Relaxed structures: P42/mnm FeF2(110) on Fd-3m C(111)

3 cells of FeF2(110) on 12 of C(111), with [1-11] along [10-1]; the film is strained by +3.7% and −2.8% in the plane and −0.1% along its normal. The learned potential PET-MAD placed the film on the substrate, for up to three pairs of terminations. DFT then relaxed up to 6 Å on each side of the interface, with the rest of the substrate held and the rest of the film rigid, and the same atoms of each slab alone.

The interface (168 C, 84 F, 42 Fe and 12 H atoms), relaxed in r2SCAN+rVV10:
306
Lattice="-7.5494 0 0 2.5165 -8.7173 0 0 0 50.4" pbc="T T F"
H -3.773 -7.991 6.822
H -1.257 -7.991 6.822
H 1.26 -7.991 6.822
H -5.031 -5.812 6.822
H -2.515 -5.812 6.822
H 0.002 -5.812 6.822
H -6.29 -3.632 6.822
H -3.773 -3.632 6.822
H -1.257 -3.632 6.822
H -5.031 -1.453 6.822
H -2.515 -1.453 6.822
H 0.002 -1.453 6.822
C -3.774 -7.991 7.922
C -1.258 -7.991 7.922
C 1.259 -7.991 7.922
C -5.032 -5.812 7.922
C -2.516 -5.812 7.922
C 0 -5.812 7.922
C -6.291 -3.633 7.922
C -3.774 -3.633 7.922
C -1.258 -3.633 7.922
C -5.032 -1.453 7.922
C -2.516 -1.453 7.922
C 0 -1.453 7.922
C -5.032 -7.265 8.406
C -2.516 -7.265 8.406
C 0.001 -7.265 8.406
C -3.774 -5.086 8.406
C -1.258 -5.086 8.406
C 1.259 -5.086 8.406
C -5.032 -2.906 8.406
C -2.516 -2.906 8.406
C 0.001 -2.906 8.406
C -6.29 -0.727 8.406
C -3.774 -0.727 8.406
C -1.258 -0.727 8.406
C -5.033 -7.265 9.948
C -2.516 -7.265 9.948
C 0 -7.265 9.948
C -3.775 -5.085 9.948
C -1.258 -5.085 9.948
C 1.258 -5.085 9.948
C -5.033 -2.906 9.948
C -2.516 -2.906 9.948
C 0 -2.906 9.948
C -6.291 -0.727 9.948
C -3.775 -0.727 9.948
C -1.258 -0.727 9.948
C -3.774 -6.538 10.46
C -1.258 -6.538 10.46
C 1.259 -6.538 10.46
C -5.033 -4.359 10.46
C -2.516 -4.359 10.46
C 0 -4.359 10.46
C -6.291 -2.18 10.46
C -3.774 -2.18 10.46
C -1.258 -2.18 10.46
C -5.033 0 10.46
C -2.516 0 10.46
C 0 0 10.46
C -3.775 -6.538 11.998
C -1.258 -6.538 11.998
C 1.258 -6.538 11.998
C -5.033 -4.359 11.998
C -2.516 -4.359 11.998
C 0 -4.359 11.998
C -6.291 -2.179 11.998
C -3.775 -2.179 11.998
C -1.258 -2.179 11.998
C -5.033 0 11.998
C -2.517 0 11.998
C 0 0 11.998
C -3.775 -7.991 12.512
C -1.258 -7.991 12.512
C 1.258 -7.991 12.512
C -5.033 -5.811 12.512
C -2.516 -5.811 12.512
C 0 -5.811 12.512
C -6.291 -3.632 12.512
C -3.775 -3.632 12.512
C -1.258 -3.632 12.512
C -5.033 -1.453 12.512
C -2.517 -1.453 12.512
C 0 -1.453 12.512
C -3.775 -7.991 14.053
C -1.258 -7.991 14.053
C 1.258 -7.991 14.053
C -5.033 -5.811 14.053
C -2.516 -5.811 14.053
C 0 -5.811 14.053
C -6.291 -3.632 14.053
C -3.775 -3.632 14.053
C -1.258 -3.632 14.053
C -5.033 -1.453 14.053
C -2.517 -1.453 14.053
C 0 -1.453 14.053
C -5.033 -7.264 14.566
C -2.516 -7.264 14.566
C 0 -7.264 14.566
C -3.775 -5.085 14.566
C -1.258 -5.085 14.566
C 1.258 -5.085 14.566
C -5.033 -2.906 14.566
C -2.516 -2.906 14.566
C 0 -2.906 14.566
C -6.291 -0.726 14.566
C -3.775 -0.726 14.566
C -1.258 -0.726 14.566
C -5.033 -7.264 16.108
C -2.516 -7.264 16.108
C 0 -7.264 16.108
C -3.775 -5.085 16.108
C -1.258 -5.085 16.108
C 1.258 -5.085 16.108
C -5.033 -2.906 16.108
C -2.516 -2.906 16.108
C 0 -2.906 16.108
C -6.291 -0.726 16.108
C -3.775 -0.726 16.108
C -1.258 -0.726 16.108
C -3.775 -6.538 16.621
C -1.258 -6.538 16.621
C 1.258 -6.538 16.621
C -5.033 -4.359 16.621
C -2.516 -4.359 16.621
C 0 -4.359 16.621
C -6.291 -2.179 16.621
C -3.775 -2.179 16.621
C -1.258 -2.179 16.621
C -5.033 0 16.621
C -2.517 0 16.621
C 0 0 16.621
C 0.001 -8.715 18.175
C 2.512 -8.715 18.162
C -3.773 -6.533 18.159
C -1.254 -6.539 18.168
C 1.256 -6.535 18.165
C -5.037 -4.355 18.159
C 0.002 -4.359 18.153
C -2.516 -4.35 18.157
C -6.287 -2.174 18.159
C -3.771 -2.176 18.173
C -1.265 -2.174 18.168
C -5.028 0 18.173
C -3.778 -7.991 18.656
C -1.252 -7.992 18.691
C 1.255 -7.986 18.685
C -5.035 -5.809 18.667
C -2.511 -5.802 18.654
C 0.002 -5.806 18.677
C -6.298 -3.625 18.657
C -3.776 -3.629 18.674
C -1.254 -3.629 18.665
C -5.027 -1.454 18.689
C 0.001 -1.451 18.665
C -2.518 -1.447 18.702
C -3.768 -7.986 20.222
C 1.242 -7.988 20.247
C -5.051 -5.793 20.227
C -2.511 -5.815 20.22
C 0.022 -5.805 20.247
C -6.283 -3.633 20.198
C -3.782 -3.619 20.233
C -1.269 -3.618 20.226
C -0.008 -1.44 20.225
C -1.246 -7.984 20.294
C -5.017 -1.473 20.275
C -2.517 -1.448 20.282
C -2.514 -7.261 20.607
C -3.772 -5.079 20.637
C 0.01 -2.903 20.637
C -5.04 -7.261 20.658
C -1.245 -5.075 20.662
C -6.279 -0.734 20.675
C 0.005 -7.237 20.791
C 1.26 -5.051 20.769
C -5.054 -2.938 20.756
C -2.519 -2.907 20.764
C -3.776 -0.724 20.792
C -1.252 -0.723 20.77
F -5.043 -7.296 22.09
F -3.757 -5.066 22.091
F -1.261 -5.048 22.129
F 0.037 -2.892 22.127
F -6.281 -0.712 22.15
Fe -5.697 -3.977 22.699
Fe -2.539 -2.994 22.826
Fe -1.069 -0.713 22.822
Fe -0.026 -6.743 22.876
Fe -4.061 -0.659 22.883
F -2.067 -7.329 23.228
F -4.311 -2.644 23.646
F -5.47 -5.659 23.831
Fe -3.711 -6.568 23.923
F 0.124 -8.529 23.961
F -4.848 -8.255 24.338
F -2.819 -4.717 24.33
F -1.369 -2.219 24.297
F -6.389 -3.454 24.817
F -0.33 -6.244 24.878
F -4.669 -0.521 24.921
F -2.948 -6.948 25.98
Fe -1.119 -7.842 26.15
Fe -5.359 -2.062 26.087
Fe 0.582 -4.911 26.157
Fe -1.513 -2.033 26.248
Fe -4.983 -7.889 26.263
Fe -3.181 -4.823 26.255
F -3.514 -2.785 26.279
F 0.64 -8.697 26.425
F -5.179 -5.781 26.375
F -1.197 -4.072 26.419
F -7.121 -1.223 26.369
F -0.284 -6.372 27.522
F -6.155 -3.466 27.522
F -4.478 -0.56 27.522
F -4.897 -7.825 28.195
F -3.219 -4.919 28.195
F -1.541 -2.014 28.195
F 0.021 -8.434 29.489
F -2.266 -7.214 29.49
Fe -4.06 -6.371 29.49
Fe -0.284 -6.371 29.489
F -5.85 -5.528 29.489
F -0.589 -4.308 29.49
Fe -6.156 -3.465 29.489
Fe -2.383 -3.466 29.49
F -4.173 -2.622 29.489
F -6.46 -1.402 29.49
Fe -4.478 -0.559 29.489
Fe -0.705 -0.56 29.49
F -4.897 -7.825 30.784
F -3.219 -4.919 30.784
F -1.542 -2.013 30.784
F -0.283 -6.372 31.457
F -6.155 -3.466 31.457
F -4.477 -0.561 31.457
F 0.669 -8.667 32.752
Fe -4.898 -7.824 32.752
Fe -1.124 -7.824 32.752
F -2.914 -6.981 32.751
F -5.202 -5.761 32.752
Fe -3.22 -4.918 32.752
Fe 0.553 -4.918 32.752
F -1.237 -4.075 32.751
F -3.525 -2.855 32.752
Fe -5.318 -2.013 32.752
Fe -1.542 -2.012 32.752
F -7.109 -1.169 32.751
F -0.284 -6.372 34.047
F -6.155 -3.466 34.047
F -4.478 -0.56 34.047
F -4.897 -7.825 34.72
F -3.219 -4.919 34.72
F -1.541 -2.014 34.72
F 0.021 -8.434 36.014
F -2.266 -7.214 36.015
Fe -4.06 -6.371 36.015
Fe -0.284 -6.371 36.015
F -5.85 -5.528 36.014
F -0.589 -4.308 36.015
Fe -6.156 -3.465 36.015
Fe -2.383 -3.466 36.015
F -4.173 -2.622 36.014
F -6.46 -1.402 36.015
Fe -4.478 -0.559 36.015
Fe -0.705 -0.56 36.015
F -4.897 -7.825 37.31
F -3.219 -4.919 37.31
F -1.542 -2.013 37.31
F -0.283 -6.372 37.983
F -6.155 -3.466 37.983
F -4.477 -0.561 37.983
F 0.649 -8.698 39.248
Fe -1.123 -7.823 39.205
F -2.894 -6.951 39.25
F -5.223 -5.792 39.248
Fe 0.555 -4.918 39.205
F -1.216 -4.046 39.25
F -3.545 -2.886 39.248
Fe -5.317 -2.012 39.205
F -7.088 -1.14 39.25
Fe -4.9 -7.825 39.294
Fe -3.222 -4.919 39.294
Fe -1.544 -2.014 39.294
F -0.278 -6.371 40.481
F -6.15 -3.465 40.481
F -4.472 -0.559 40.481
F -4.899 -7.824 41.238
F -3.221 -4.918 41.238
F -1.544 -2.013 41.238
Fe -0.274 -6.362 42.418
Fe -6.146 -3.456 42.418
Fe -4.468 -0.55 42.418
F 0.004 -8.29 42.631
F -2.23 -7.337 42.622
F -5.868 -5.385 42.631
F -0.552 -4.431 42.622
F -4.19 -2.479 42.631
F -6.424 -1.526 42.622
Fe -4.043 -6.35 42.679
Fe -2.365 -3.444 42.679
Fe -0.688 -0.539 42.679
F -4.876 -7.801 43.723
F -3.198 -4.896 43.723
F -1.521 -1.99 43.723

The slab of Fd-3m C(111) alone (168 C and 12 H atoms), relaxed in r2SCAN+rVV10:
180
Lattice="-7.5494 0 0 2.5165 -8.7173 0 0 0 28" pbc="T T F"
H -3.773 -7.991 7.02
H -1.257 -7.991 7.02
H 1.26 -7.991 7.02
H -5.031 -5.812 7.02
H -2.515 -5.812 7.02
H 0.002 -5.812 7.02
H -6.29 -3.632 7.02
H -3.773 -3.632 7.02
H -1.257 -3.632 7.02
H -5.031 -1.453 7.02
H -2.515 -1.453 7.02
H 0.002 -1.453 7.02
C -3.774 -7.991 8.12
C -1.258 -7.991 8.12
C 1.259 -7.991 8.12
C -5.032 -5.812 8.12
C -2.516 -5.812 8.12
C 0 -5.812 8.12
C -6.291 -3.633 8.12
C -3.774 -3.633 8.12
C -1.258 -3.633 8.12
C -5.032 -1.453 8.12
C -2.516 -1.453 8.12
C 0 -1.453 8.12
C -5.032 -7.265 8.604
C -2.516 -7.265 8.604
C 0.001 -7.265 8.604
C -3.774 -5.086 8.604
C -1.258 -5.086 8.604
C 1.259 -5.086 8.604
C -5.032 -2.906 8.604
C -2.516 -2.906 8.604
C 0.001 -2.906 8.604
C -6.29 -0.727 8.604
C -3.774 -0.727 8.604
C -1.258 -0.727 8.604
C -5.033 -7.265 10.146
C -2.516 -7.265 10.146
C 0 -7.265 10.146
C -3.775 -5.085 10.146
C -1.258 -5.085 10.146
C 1.258 -5.085 10.146
C -5.033 -2.906 10.146
C -2.516 -2.906 10.146
C 0 -2.906 10.146
C -6.291 -0.727 10.146
C -3.775 -0.727 10.146
C -1.258 -0.727 10.146
C -3.774 -6.538 10.658
C -1.258 -6.538 10.658
C 1.259 -6.538 10.658
C -5.033 -4.359 10.658
C -2.516 -4.359 10.658
C 0 -4.359 10.658
C -6.291 -2.18 10.658
C -3.774 -2.18 10.658
C -1.258 -2.18 10.658
C -5.033 0 10.658
C -2.516 0 10.658
C 0 0 10.658
C -3.775 -6.538 12.196
C -1.258 -6.538 12.196
C 1.258 -6.538 12.196
C -5.033 -4.359 12.196
C -2.516 -4.359 12.196
C 0 -4.359 12.196
C -6.291 -2.179 12.196
C -3.775 -2.179 12.196
C -1.258 -2.179 12.196
C -5.033 0 12.196
C -2.517 0 12.196
C 0 0 12.196
C -3.775 -7.991 12.71
C -1.258 -7.991 12.71
C 1.258 -7.991 12.71
C -5.033 -5.811 12.71
C -2.516 -5.811 12.71
C 0 -5.811 12.71
C -6.291 -3.632 12.71
C -3.775 -3.632 12.71
C -1.258 -3.632 12.71
C -5.033 -1.453 12.71
C -2.517 -1.453 12.71
C 0 -1.453 12.71
C -3.775 -7.991 14.251
C -1.258 -7.991 14.251
C 1.258 -7.991 14.251
C -5.033 -5.811 14.251
C -2.516 -5.811 14.251
C 0 -5.811 14.251
C -6.291 -3.632 14.251
C -3.775 -3.632 14.251
C -1.258 -3.632 14.251
C -5.033 -1.453 14.251
C -2.517 -1.453 14.251
C 0 -1.453 14.251
C -5.033 -7.264 14.764
C -2.516 -7.264 14.764
C 0 -7.264 14.764
C -3.775 -5.085 14.764
C -1.258 -5.085 14.764
C 1.258 -5.085 14.764
C -5.033 -2.906 14.764
C -2.516 -2.906 14.764
C 0 -2.906 14.764
C -6.291 -0.726 14.764
C -3.775 -0.726 14.764
C -1.258 -0.726 14.764
C -5.033 -7.264 16.305
C -2.516 -7.264 16.305
C 0 -7.264 16.305
C -3.775 -5.085 16.305
C -1.258 -5.085 16.305
C 1.258 -5.085 16.305
C -5.033 -2.906 16.305
C -2.516 -2.906 16.305
C 0 -2.906 16.305
C -6.291 -0.726 16.305
C -3.775 -0.726 16.305
C -1.258 -0.726 16.305
C -3.775 -6.538 16.819
C -1.258 -6.538 16.819
C 1.258 -6.538 16.819
C -5.033 -4.359 16.819
C -2.516 -4.359 16.819
C 0 -4.359 16.819
C -6.291 -2.179 16.819
C -3.775 -2.179 16.819
C -1.258 -2.179 16.819
C -5.033 0 16.819
C -2.517 0 16.819
C 0 0 16.819
C -3.776 -6.543 18.375
C -1.257 -6.543 18.376
C 1.256 -6.544 18.376
C -5.034 -4.363 18.376
C -2.517 -4.364 18.375
C -0.001 -4.363 18.376
C -6.293 -2.185 18.376
C -3.776 -2.183 18.376
C -1.257 -2.184 18.376
C -5.032 -0.007 18.376
C -2.517 -0.006 18.376
C 0.001 -0.003 18.376
C -3.772 -7.995 18.859
C -1.258 -7.995 18.859
C 1.258 -7.997 18.859
C -5.035 -5.816 18.858
C -2.517 -5.817 18.858
C 0 -5.815 18.859
C -6.292 -3.637 18.86
C -3.775 -3.637 18.858
C -1.26 -3.637 18.859
C -5.035 -1.459 18.86
C -2.516 -1.458 18.858
C 0 -1.456 18.859
C -3.775 -7.992 20.546
C -1.257 -7.991 20.546
C 1.26 -7.992 20.545
C -5.031 -5.81 20.545
C -2.514 -5.812 20.545
C 0 -5.814 20.545
C -6.29 -3.634 20.547
C -3.775 -3.632 20.545
C -1.257 -3.632 20.545
C -5.032 -1.452 20.546
C -2.516 -1.455 20.546
C 0 -1.453 20.546
C -5.032 -7.262 20.812
C -2.517 -7.265 20.813
C 0.002 -7.266 20.813
C -3.772 -5.085 20.813
C -1.257 -5.085 20.812
C 1.258 -5.086 20.813
C -5.033 -2.905 20.813
C -2.516 -2.907 20.813
C 0.002 -2.905 20.813
C -6.291 -0.727 20.813
C -3.773 -0.726 20.813
C -1.258 -0.727 20.813

The strained slab of P42/mnm FeF2(110) alone (84 F and 42 Fe atoms), relaxed in r2SCAN+rVV10:
126
Lattice="-7.5494 0 0 2.5165 -8.7173 0 0 0 35.84" pbc="T T F"
F -1.385 -1.906 6.929
F -4.875 -7.675 6.994
F -4.03 -4.342 7.172
F -0.999 -4.687 7.624
F -2.299 -7.177 7.961
F -6.189 -1.547 7.957
Fe -0.573 -0.539 8.025
F 0.004 -8.288 8.143
Fe -4.176 -6.259 8.113
Fe -2.272 -3.328 8.051
Fe -0.324 -6.365 8.23
F 1.485 -5.38 8.293
Fe -5.503 -3.455 8.257
Fe -4.536 -0.345 8.257
F -3.829 -2.177 8.422
F -4.812 -7.905 9.48
F -3.277 -4.984 9.461
F -1.293 -2.002 9.462
F -6.099 -3.385 10.138
F -0.316 -6.298 10.218
F -4.553 -0.41 10.246
F 0.678 -8.614 11.441
Fe -4.877 -7.784 11.444
F -5.203 -5.711 11.435
Fe -3.208 -4.864 11.44
Fe 0.571 -4.849 11.445
F -1.227 -4.029 11.435
F -3.5 -2.791 11.409
Fe -1.503 -1.957 11.42
Fe -1.111 -7.754 11.495
F -2.912 -6.914 11.51
Fe -5.294 -1.946 11.471
F -7.083 -1.128 11.518
F -0.267 -6.312 12.737
F -6.138 -3.406 12.737
F -4.461 -0.501 12.737
F -4.88 -7.765 13.41
F -3.202 -4.86 13.41
F -1.524 -1.954 13.41
F 0.038 -8.374 14.704
F -2.25 -7.154 14.704
Fe -4.043 -6.311 14.705
Fe -0.267 -6.311 14.704
F -5.833 -5.468 14.704
F -0.572 -4.248 14.704
Fe -6.139 -3.405 14.704
Fe -2.366 -3.406 14.705
F -4.156 -2.562 14.704
F -6.444 -1.343 14.704
Fe -4.461 -0.499 14.704
Fe -0.688 -0.5 14.705
F -4.88 -7.765 15.999
F -3.203 -4.859 15.999
F -1.525 -1.954 15.999
F -0.266 -6.312 16.672
F -6.138 -3.407 16.672
F -4.46 -0.501 16.672
F 0.686 -8.607 17.967
Fe -4.881 -7.764 17.967
Fe -1.108 -7.764 17.968
F -2.898 -6.921 17.966
F -5.185 -5.701 17.967
Fe -3.203 -4.858 17.967
Fe 0.57 -4.859 17.968
F -1.22 -4.015 17.966
F -3.508 -2.796 17.967
Fe -5.302 -1.953 17.968
Fe -1.526 -1.952 17.967
F -7.092 -1.109 17.966
F -0.267 -6.312 19.262
F -6.138 -3.406 19.262
F -4.461 -0.501 19.262
F -4.88 -7.765 19.935
F -3.202 -4.86 19.935
F -1.524 -1.954 19.935
F 0.038 -8.374 21.229
F -2.25 -7.154 21.23
Fe -4.043 -6.311 21.23
Fe -0.267 -6.311 21.23
F -5.833 -5.468 21.229
F -0.572 -4.248 21.23
Fe -6.139 -3.405 21.23
Fe -2.366 -3.406 21.23
F -4.156 -2.562 21.229
F -6.444 -1.343 21.23
Fe -4.461 -0.499 21.23
Fe -0.688 -0.5 21.23
F -4.88 -7.765 22.525
F -3.203 -4.859 22.525
F -1.525 -1.954 22.525
F -0.266 -6.312 23.198
F -6.138 -3.407 23.198
F -4.46 -0.501 23.198
Fe -1.106 -7.764 24.42
Fe 0.572 -4.858 24.42
Fe -5.3 -1.952 24.42
F 0.666 -8.638 24.462
Fe -4.883 -7.765 24.509
F -2.877 -6.892 24.465
F -5.206 -5.732 24.462
Fe -3.205 -4.86 24.509
F -1.2 -3.986 24.465
F -3.528 -2.826 24.462
Fe -1.528 -1.954 24.509
F -7.071 -1.08 24.465
F -0.261 -6.311 25.696
F -6.133 -3.406 25.696
F -4.455 -0.5 25.696
F -4.882 -7.764 26.453
F -3.205 -4.859 26.453
F -1.527 -1.953 26.453
Fe -0.257 -6.302 27.633
Fe -6.129 -3.396 27.633
Fe -4.451 -0.49 27.633
F 0.021 -8.231 27.846
F -2.213 -7.277 27.837
F -5.851 -5.325 27.846
F -0.535 -4.372 27.837
F -4.173 -2.419 27.846
F -6.407 -1.466 27.837
Fe -4.026 -6.29 27.894
Fe -2.348 -3.385 27.894
Fe -0.671 -0.479 27.894
F -4.859 -7.742 28.938
F -3.181 -4.836 28.938
F -1.504 -1.93 28.938
